Relaxed structures: I-42d AgGaSe2(101) on Fm-3m PbTe(110)

3 cells of AgGaSe2(101) on 4 of PbTe(110), with [13-1] along [1-1-1]; the film is strained by +4.3% and +2.6% in the plane and −3.5% along its normal. The learned potential PET-MAD placed the film on the substrate, for up to three pairs of terminations. DFT then relaxed up to 6 Å on each side of the interface, with the rest of the substrate held and the rest of the film rigid, and the same atoms of each slab alone.

The interface (30 Ag, 30 Ga, 40 Pb, 60 Se and 40 Te atoms), relaxed in r2SCAN+rVV10:
200
Lattice="9.2034 6.5078 0 -9.2034 6.5078 0 0 0 60.48" pbc="T T F"
Te -6.905 6.439 6.791
Te -2.303 6.439 6.791
Te 2.298 6.439 6.791
Te 6.9 6.439 6.791
Pb -2.302 3.416 6.968
Pb 2.299 3.416 6.968
Pb -2.302 9.924 6.968
Pb 2.299 9.924 6.968
Pb -4.602 6.506 8.898
Pb 0 6.506 8.898
Pb 4.601 6.506 8.898
Pb 0 13.014 8.898
Te -0.003 3.228 9.021
Te -4.604 9.736 9.021
Te -0.003 9.736 9.021
Te 4.599 9.736 9.021
Pb -2.301 3.254 11.432
Pb 2.301 3.254 11.432
Te -6.902 6.508 11.432
Te -2.301 6.508 11.432
Te 2.301 6.508 11.432
Te 6.902 6.508 11.432
Pb -2.301 9.762 11.432
Pb 2.301 9.762 11.432
Pb 0 0 13.733
Te -4.602 3.254 13.733
Te 0 3.254 13.733
Te 4.602 3.254 13.733
Pb -4.602 6.508 13.733
Pb 0 6.508 13.733
Pb 4.602 6.508 13.733
Te 0 9.762 13.733
Pb -2.301 3.254 16.034
Pb 2.301 3.254 16.034
Te -6.902 6.508 16.034
Te -2.301 6.508 16.034
Te 2.301 6.508 16.034
Te 6.902 6.508 16.034
Pb -2.301 9.762 16.034
Pb 2.301 9.762 16.034
Pb 0 0 18.335
Te -4.602 3.254 18.335
Te 0 3.254 18.335
Te 4.602 3.254 18.335
Pb -4.602 6.508 18.335
Pb 0 6.508 18.335
Pb 4.602 6.508 18.335
Te 0 9.762 18.335
Pb -2.301 3.254 20.635
Pb 2.301 3.254 20.635
Te -6.902 6.508 20.635
Te -2.301 6.508 20.635
Te 2.301 6.508 20.635
Te 6.902 6.508 20.635
Pb -2.301 9.762 20.635
Pb 2.301 9.762 20.635
Pb 0 0 22.936
Te -4.602 3.254 22.936
Te 0 3.254 22.936
Te 4.602 3.254 22.936
Pb -4.602 6.508 22.936
Pb 0 6.508 22.936
Pb 4.602 6.508 22.936
Te 0 9.762 22.936
Pb -2.441 3.255 25.138
Te -2.27 6.509 25.113
Pb -2.451 9.752 25.175
Pb 2.107 3.316 25.4
Te -6.903 6.537 25.359
Te 6.885 6.457 25.374
Te 2.238 6.513 25.454
Pb 2.407 9.796 25.462
Te -0.368 3.209 27.401
Te -4.42 3.267 27.37
Pb -4.556 6.508 27.374
Te 4.544 3.254 27.586
Pb 9.128 6.528 27.621
Pb -0.065 6.734 27.597
Pb 4.584 6.709 27.614
Te 0.655 9.776 28.069
Se 1.462 5.237 29.602
Se 6.98 5.638 29.657
Ga -0.238 3.546 30.035
Se -5.699 5.697 29.964
Ga -3.563 10.097 29.978
Ga 2.3 10.064 30.14
Se -2.311 7.975 30.3
Se 3.796 8.13 30.513
Se 0.841 1.425 30.568
Ga -3.628 6.117 31.187
Ga 2.697 6.163 31.414
Ga -0.56 12.609 31.384
Se -2.042 4.238 31.56
Se 4.174 4.204 31.849
Se 0.807 10.661 31.982
Ag -0.7 8.471 32.341
Ag 5.6 8.745 32.379
Ag 2.594 2.138 32.46
Se -4.877 6.723 33.185
Se 1.188 6.706 33.203
Se 7.279 6.82 33.226
Ag -0.539 4.713 33.758
Ag -6.563 4.794 33.838
Ag 5.753 4.798 33.912
Se 1.017 2.665 34.56
Se -2.051 9.173 34.56
Se 4.085 9.173 34.56
Ga -0.492 0.803 35.092
Ga -3.56 7.311 35.092
Ga 2.576 7.311 35.092
Se -2.285 5.301 35.697
Se 3.851 5.301 35.697
Se 0.783 11.809 35.697
Ga -3.556 3.296 36.314
Ga 2.579 3.296 36.314
Ga -0.488 9.804 36.314
Se -5.119 7.937 36.847
Se 1.017 7.937 36.847
Se 7.153 7.937 36.847
Ag -6.556 5.807 37.537
Ag -0.42 5.807 37.537
Ag 5.716 5.807 37.537
Se -4.937 3.81 38.234
Se 1.199 3.81 38.234
Se -1.869 10.318 38.234
Ag -0.409 1.807 38.927
Ag -3.477 8.314 38.927
Ag 2.658 8.314 38.927
Se -8.186 6.184 39.625
Se -2.051 6.184 39.625
Se 4.085 6.184 39.625
Ga -3.56 4.322 40.156
Ga 2.576 4.322 40.156
Ga -0.492 10.829 40.156
Se -2.285 2.312 40.762
Se -5.353 8.819 40.762
Se 0.783 8.819 40.762
Ga -6.624 6.815 41.379
Ga -0.488 6.815 41.379
Ga 5.647 6.815 41.379
Se -5.119 4.948 41.912
Se 1.017 4.948 41.912
Se -2.051 11.456 41.912
Ag -0.42 2.818 42.602
Ag -3.488 9.326 42.602
Ag 2.648 9.326 42.602
Se -8.005 7.329 43.299
Se -1.869 7.329 43.299
Se 4.266 7.329 43.299
Ag -3.477 5.325 43.991
Ag 2.658 5.325 43.991
Ag -0.409 11.833 43.991
Se -2.051 3.195 44.689
Se 4.085 3.195 44.689
Se 1.017 9.702 44.689
Ga -6.628 7.84 45.221
Ga -0.492 7.84 45.221
Ga 5.644 7.84 45.221
Se -5.353 5.83 45.826
Se 0.783 5.83 45.826
Se 6.919 5.83 45.826
Ga -0.488 3.826 46.443
Ga -3.556 10.333 46.443
Ga 2.579 10.333 46.443
Se 1.017 1.959 46.976
Se -2.051 8.467 46.976
Se 4.085 8.467 46.976
Ag -3.488 6.337 47.666
Ag 2.648 6.337 47.666
Ag 8.784 6.337 47.666
Se -1.869 4.34 48.363
Se 4.266 4.34 48.363
Se 1.199 10.847 48.363
Ag 2.658 2.336 49.056
Ag -0.409 8.844 49.056
Ag 5.726 8.844 49.056
Se -5.107 6.758 49.742
Se 1.029 6.758 49.742
Se 7.165 6.758 49.742
Ga -6.644 4.935 50.276
Ga -0.508 4.935 50.276
Ga 5.627 4.935 50.276
Se 0.761 2.916 50.857
Se -2.307 9.424 50.857
Se 3.828 9.424 50.857
Ga -0.577 0.959 51.584
Ga -3.644 7.467 51.584
Ga 2.491 7.467 51.584
Se -2.187 5.476 51.983
Se 3.949 5.476 51.983
Se 0.881 11.984 51.983
Ag -3.22 2.951 52.289
Ag 2.916 2.951 52.289
Ag -0.152 9.459 52.289
Ag -6.501 6.68 53.15
Ag -0.365 6.68 53.15
Ag 5.77 6.68 53.15
Se -1.494 1.594 53.674
Se -4.561 8.102 53.674
Se 1.574 8.102 53.674

The strained slab of I-42d AgGaSe2(101) alone (30 Ag, 30 Ga and 60 Se atoms), relaxed in r2SCAN+rVV10:
120
Lattice="9.2034 6.5078 0 -9.2034 6.5078 0 0 0 38.4" pbc="T T F"
Se -5.168 5.467 7.153
Se 0.969 5.468 7.153
Se 7.105 5.468 7.153
Se 0.8 1.571 7.977
Se -2.269 8.079 7.976
Se 3.868 8.079 7.976
Ga -0.14 3.746 8.267
Ga -3.209 10.253 8.266
Ga 2.926 10.252 8.267
Ga -3.588 6.198 8.789
Ga 2.55 6.197 8.79
Ga 8.685 6.197 8.789
Se -2.166 4.211 9.416
Se 3.971 4.209 9.418
Se 0.901 10.717 9.417
Ag 2.485 2.031 9.982
Ag -0.584 8.537 9.982
Ag 5.553 8.538 9.982
Se -4.925 6.736 10.754
Se 1.211 6.736 10.753
Se 7.347 6.736 10.753
Ag -6.584 4.764 11.401
Ag -0.449 4.764 11.4
Ag 5.688 4.765 11.402
Se 1.006 2.663 12.134
Se -2.062 9.171 12.134
Se 4.074 9.171 12.134
Ga -0.503 0.801 12.665
Ga -3.571 7.309 12.665
Ga 2.565 7.309 12.665
Se -2.296 5.299 13.271
Se 3.84 5.299 13.271
Se 0.772 11.807 13.271
Ga -3.567 3.294 13.888
Ga 2.568 3.294 13.888
Ga -0.499 9.802 13.888
Se -5.13 7.935 14.421
Se 1.006 7.935 14.421
Se 7.142 7.935 14.421
Ag -6.566 5.805 15.111
Ag -0.431 5.805 15.111
Ag 5.705 5.805 15.111
Se -4.948 3.808 15.808
Se 1.187 3.808 15.808
Se -1.88 10.316 15.808
Ag -0.42 1.805 16.5
Ag -3.488 8.312 16.5
Ag 2.647 8.312 16.5
Se -8.197 6.182 17.198
Se -2.062 6.182 17.198
Se 4.074 6.182 17.198
Ga -3.571 4.32 17.73
Ga 2.565 4.32 17.73
Ga -0.503 10.827 17.73
Se -2.296 2.31 18.335
Se -5.364 8.818 18.335
Se 0.772 8.818 18.335
Ga -6.635 6.813 18.952
Ga -0.499 6.813 18.952
Ga 5.636 6.813 18.952
Se -5.13 4.946 19.485
Se 1.006 4.946 19.485
Se -2.062 11.454 19.485
Ag -0.431 2.816 20.175
Ag -3.499 9.324 20.175
Ag 2.637 9.324 20.175
Se -8.016 7.327 20.872
Se -1.88 7.327 20.872
Se 4.255 7.327 20.872
Ag -3.488 5.323 21.565
Ag 2.647 5.323 21.565
Ag -0.42 11.831 21.565
Se -2.062 3.193 22.263
Se 4.074 3.193 22.263
Se 1.006 9.7 22.263
Ga -6.639 7.838 22.794
Ga -0.503 7.838 22.794
Ga 5.633 7.838 22.794
Se -5.364 5.828 23.4
Se 0.772 5.828 23.4
Se 6.908 5.828 23.4
Ga -0.499 3.824 24.017
Ga -3.567 10.331 24.017
Ga 2.568 10.331 24.017
Se 1.006 1.957 24.55
Se -2.062 8.465 24.55
Se 4.074 8.465 24.55
Ag -3.499 6.335 25.24
Ag 2.637 6.335 25.24
Ag 8.772 6.335 25.24
Se -1.88 4.338 25.937
Se 4.255 4.338 25.937
Se 1.188 10.845 25.937
Ag 2.647 2.334 26.629
Ag -0.42 8.842 26.629
Ag 5.715 8.842 26.629
Se -5.118 6.756 27.316
Se 1.018 6.756 27.316
Se 7.154 6.756 27.316
Ga -6.655 4.933 27.85
Ga -0.519 4.933 27.85
Ga 5.617 4.933 27.85
Se 0.75 2.914 28.431
Se -2.318 9.422 28.431
Se 3.817 9.422 28.431
Ga -0.588 0.957 29.157
Ga -3.655 7.465 29.157
Ga 2.48 7.465 29.157
Se -2.197 5.474 29.557
Se 3.938 5.474 29.557
Se 0.87 11.982 29.557
Ag -3.231 2.949 29.863
Ag 2.905 2.949 29.863
Ag -0.163 9.457 29.863
Ag -6.512 6.678 30.724
Ag -0.376 6.678 30.724
Ag 5.759 6.678 30.724
Se -1.505 1.592 31.247
Se -4.572 8.1 31.247
Se 1.563 8.1 31.247

The interface (30 Ag, 30 Ga, 40 Pb, 60 Se and 40 Te atoms), relaxed in r2SCAN+rVV10:
200
Lattice="9.2034 6.5078 0 -9.2034 6.5078 0 0 0 60.48" pbc="T T F"
Te -6.905 6.439 6.806
Te -2.303 6.439 6.806
Te 2.298 6.439 6.806
Te 6.9 6.439 6.806
Pb -2.302 3.416 6.983
Pb 2.299 3.416 6.983
Pb -2.302 9.924 6.983
Pb 2.299 9.924 6.983
Pb -4.602 6.506 8.913
Pb 0 6.506 8.913
Pb 4.601 6.506 8.913
Pb 0 13.014 8.913
Te -0.003 3.228 9.036
Te -4.604 9.736 9.036
Te -0.003 9.736 9.036
Te 4.599 9.736 9.036
Pb -2.301 3.254 11.447
Pb 2.301 3.254 11.447
Te -6.902 6.508 11.447
Te -2.301 6.508 11.447
Te 2.301 6.508 11.447
Te 6.902 6.508 11.447
Pb -2.301 9.762 11.447
Pb 2.301 9.762 11.447
Pb 0 0 13.748
Te -4.602 3.254 13.748
Te 0 3.254 13.748
Te 4.602 3.254 13.748
Pb -4.602 6.508 13.748
Pb 0 6.508 13.748
Pb 4.602 6.508 13.748
Te 0 9.762 13.748
Pb -2.301 3.254 16.049
Pb 2.301 3.254 16.049
Te -6.902 6.508 16.049
Te -2.301 6.508 16.049
Te 2.301 6.508 16.049
Te 6.902 6.508 16.049
Pb -2.301 9.762 16.049
Pb 2.301 9.762 16.049
Pb 0 0 18.35
Te -4.602 3.254 18.35
Te 0 3.254 18.35
Te 4.602 3.254 18.35
Pb -4.602 6.508 18.35
Pb 0 6.508 18.35
Pb 4.602 6.508 18.35
Te 0 9.762 18.35
Pb -2.301 3.254 20.65
Pb 2.301 3.254 20.65
Te -6.902 6.508 20.65
Te -2.301 6.508 20.65
Te 2.301 6.508 20.65
Te 6.902 6.508 20.65
Pb -2.301 9.762 20.65
Pb 2.301 9.762 20.65
Pb 0 0 22.951
Te -4.602 3.254 22.951
Te 0 3.254 22.951
Te 4.602 3.254 22.951
Pb -4.602 6.508 22.951
Pb 0 6.508 22.951
Pb 4.602 6.508 22.951
Te 0 9.762 22.951
Te -2.268 6.526 25.071
Pb 2.326 3.211 25.26
Te -6.877 6.533 25.256
Pb 2.293 9.764 25.324
Pb -2.379 3.172 25.352
Te 2.346 6.522 25.364
Te 6.866 6.497 25.425
Pb -2.226 9.781 25.365
Pb -0.094 6.384 27.202
Pb -4.527 6.367 27.318
Te -4.614 3.307 27.526
Te 0.052 9.805 27.513
Te -0.079 3.284 27.578
Pb -0.127 12.905 27.574
Te 4.592 3.402 27.652
Pb 4.092 6.472 27.988
Ag -2.425 2.411 29.028
Ag 2.904 2.267 29.469
Se 1.632 6.12 29.803
Se 7.181 6.4 29.797
Ag 0.019 8.167 29.751
Se -5.247 6.351 30.088
Ag 5.558 4.168 30.202
Ag -0.462 4.258 30.226
Ag 2.955 10.658 31.019
Se 4.256 8.478 31.208
Se -2.104 8.633 31.208
Se 0.99 2.179 31.285
Ga 8.609 6.815 31.678
Ga -3.631 6.771 31.762
Ga 2.667 6.751 31.867
Se -2.224 4.761 32.145
Se 0.694 11.256 32.149
Se 3.969 4.691 32.305
Ga -0.496 9.279 32.94
Ga 2.647 2.738 33
Ga -3.484 2.782 32.96
Se 1.051 7.457 33.54
Se -5.074 7.404 33.624
Se 7.237 7.474 33.564
Ag -6.68 5.283 34.005
Ag -0.479 5.327 34.066
Ag 5.731 5.378 34.133
Se -4.84 3.469 34.86
Se 1.295 3.469 34.86
Se -1.773 9.977 34.86
Ag -0.313 1.466 35.553
Ag -3.381 7.974 35.553
Ag 2.755 7.974 35.553
Se -8.09 5.843 36.251
Se -1.954 5.843 36.251
Se 4.181 5.843 36.251
Ga -3.463 3.981 36.782
Ga 2.672 3.981 36.782
Ga -0.395 10.489 36.782
Se -2.188 1.971 37.388
Se -5.256 8.479 37.388
Se 0.88 8.479 37.388
Ga -6.527 6.474 38.004
Ga -0.392 6.474 38.004
Ga 5.744 6.474 38.004
Se -5.022 4.607 38.538
Se 1.114 4.607 38.538
Se -1.954 11.115 38.538
Ag -0.323 2.478 39.227
Ag -3.391 8.985 39.227
Ag 2.745 8.985 39.227
Se -7.908 6.988 39.925
Se -1.773 6.988 39.925
Se 4.363 6.988 39.925
Ag -3.381 4.984 40.617
Ag 2.755 4.984 40.617
Ag -0.313 11.492 40.617
Se -1.954 2.854 41.315
Se -5.022 9.362 41.315
Se 1.114 9.362 41.315
Ga -6.531 7.5 41.847
Ga -0.395 7.5 41.847
Ga 5.74 7.5 41.847
Se -5.256 5.49 42.452
Se 0.88 5.49 42.452
Se 7.015 5.49 42.452
Ga -0.392 3.485 43.069
Ga -3.46 9.993 43.069
Ga 2.676 9.993 43.069
Se 1.114 1.618 43.602
Se -1.954 8.126 43.602
Se 4.181 8.126 43.602
Ag -3.391 5.996 44.292
Ag 2.745 5.996 44.292
Ag -0.323 12.504 44.292
Se -1.773 3.999 44.989
Se 4.363 3.999 44.989
Se 1.295 10.507 44.989
Ag 2.755 1.995 45.682
Ag -0.313 8.503 45.682
Ag 5.823 8.503 45.682
Se -5.022 6.373 46.38
Se 1.114 6.373 46.38
Se 7.249 6.373 46.38
Ga -0.395 4.51 46.911
Ga 5.74 4.51 46.911
Ga 2.673 11.018 46.911
Se 0.88 2.501 47.517
Se -2.188 9.008 47.517
Se 3.948 9.008 47.517
Ga -0.392 0.496 48.133
Ga -3.459 7.003 48.133
Ga 2.676 7.003 48.133
Se -1.954 5.137 48.667
Se 4.181 5.137 48.667
Se 1.114 11.645 48.667
Ag -3.41 3.032 49.38
Ag 2.725 3.032 49.38
Ag -0.342 9.54 49.38
Se -4.815 7.579 50.044
Se 1.321 7.579 50.044
Se 7.457 7.579 50.044
Ag -6.598 5.76 50.815
Ag -0.462 5.76 50.815
Ag 5.674 5.76 50.815
Se 1.02 3.588 51.378
Se -2.048 10.096 51.378
Se 4.087 10.096 51.378
Ga -0.406 1.605 52.005
Ga -3.474 8.113 52.005
Ga 2.661 8.113 52.005
Ga -3.091 4.051 52.53
Ga 3.045 4.051 52.53
Ga -0.023 10.559 52.53
Se -8.292 6.228 52.813
Se -2.157 6.228 52.813
Se 3.979 6.228 52.813
Se -1.976 2.335 53.651
Se -5.044 8.843 53.651
Se 1.091 8.843 53.651

The strained slab of I-42d AgGaSe2(101) alone (30 Ag, 30 Ga and 60 Se atoms), relaxed in r2SCAN+rVV10:
120
Lattice="9.2034 6.5078 0 -9.2034 6.5078 0 0 0 38.4" pbc="T T F"
Se -4.499 6.173 7.158
Se 1.636 6.173 7.158
Se 7.772 6.173 7.159
Ag -6.466 7.556 7.671
Ag -0.331 7.555 7.67
Ag 5.805 7.555 7.671
Ag -6.212 4.784 8.522
Ag -0.076 4.783 8.521
Ag 6.06 4.783 8.522
Se 0.95 2.271 8.861
Se -2.118 8.779 8.861
Se 4.017 8.779 8.861
Ga -3.597 6.809 9.247
Ga 2.538 6.809 9.247
Ga 8.674 6.809 9.247
Se -2.252 4.83 9.914
Se 3.884 4.83 9.914
Se 0.816 11.338 9.915
Ga -3.5 2.819 10.556
Ga 2.636 2.819 10.556
Ga -0.432 9.327 10.556
Se -5.042 7.498 11.105
Se 1.093 7.498 11.106
Se 7.229 7.498 11.106
Ag -6.527 5.389 11.712
Ag -0.391 5.389 11.711
Ag 5.744 5.389 11.711
Se -4.845 3.462 12.464
Se 1.29 3.462 12.464
Se -1.778 9.97 12.464
Ag -0.318 1.459 13.157
Ag -3.386 7.966 13.157
Ag 2.75 7.966 13.157
Se -8.095 5.836 13.855
Se -1.959 5.836 13.855
Se 4.176 5.836 13.855
Ga -3.468 3.974 14.386
Ga 2.667 3.974 14.386
Ga -0.4 10.481 14.386
Se -2.193 1.964 14.991
Se -5.261 8.472 14.991
Se 0.875 8.472 14.991
Ga -6.532 6.467 15.608
Ga -0.397 6.467 15.608
Ga 5.739 6.467 15.608
Se -5.027 4.6 16.142
Se 1.109 4.6 16.142
Se -1.959 11.108 16.142
Ag -0.328 2.47 16.831
Ag -3.396 8.978 16.831
Ag 2.74 8.978 16.831
Se -7.913 6.981 17.529
Se -1.778 6.981 17.529
Se 4.358 6.981 17.529
Ag -3.386 4.977 18.221
Ag 2.75 4.977 18.221
Ag -0.318 11.485 18.221
Se -1.959 2.847 18.919
Se -5.027 9.355 18.919
Se 1.109 9.355 18.919
Ga -6.536 7.492 19.451
Ga -0.4 7.492 19.451
Ga 5.735 7.492 19.451
Se -5.261 5.483 20.056
Se 0.875 5.483 20.056
Se 7.01 5.483 20.056
Ga -0.397 3.478 20.673
Ga -3.464 9.986 20.673
Ga 2.671 9.986 20.673
Se 1.109 1.611 21.206
Se -1.959 8.119 21.206
Se 4.176 8.119 21.206
Ag -3.396 5.989 21.896
Ag 2.74 5.989 21.896
Ag -0.328 12.497 21.896
Se -1.778 3.992 22.593
Se 4.358 3.992 22.593
Se 1.29 10.5 22.593
Ag 2.75 1.988 23.286
Ag -0.318 8.496 23.286
Ag 5.818 8.496 23.286
Se -5.027 6.365 23.984
Se 1.109 6.365 23.984
Se 7.244 6.365 23.984
Ga -0.4 4.503 24.515
Ga 5.735 4.503 24.515
Ga 2.667 11.011 24.515
Se 0.875 2.494 25.12
Se -2.193 9.001 25.12
Se 3.942 9.001 25.12
Ga -0.397 0.489 25.737
Ga -3.465 6.996 25.737
Ga 2.671 6.996 25.737
Se -1.959 5.13 26.27
Se 4.176 5.13 26.27
Se 1.109 11.637 26.27
Ag -3.415 3.025 26.984
Ag 2.72 3.025 26.984
Ag -0.347 9.533 26.984
Se -4.82 7.572 27.648
Se 1.316 7.572 27.648
Se 7.452 7.572 27.648
Ag -6.603 5.752 28.419
Ag -0.467 5.752 28.419
Ag 5.669 5.752 28.419
Se 1.014 3.581 28.982
Se -2.053 10.089 28.982
Se 4.082 10.089 28.982
Ga -0.411 1.598 29.609
Ga -3.479 8.106 29.609
Ga 2.656 8.106 29.609
Ga -3.095 4.044 30.134
Ga 3.04 4.044 30.134
Ga -0.028 10.552 30.134
Se -8.297 6.221 30.417
Se -2.162 6.221 30.417
Se 3.974 6.221 30.417
Se -1.982 2.328 31.255
Se -5.049 8.836 31.255
Se 1.086 8.836 31.255
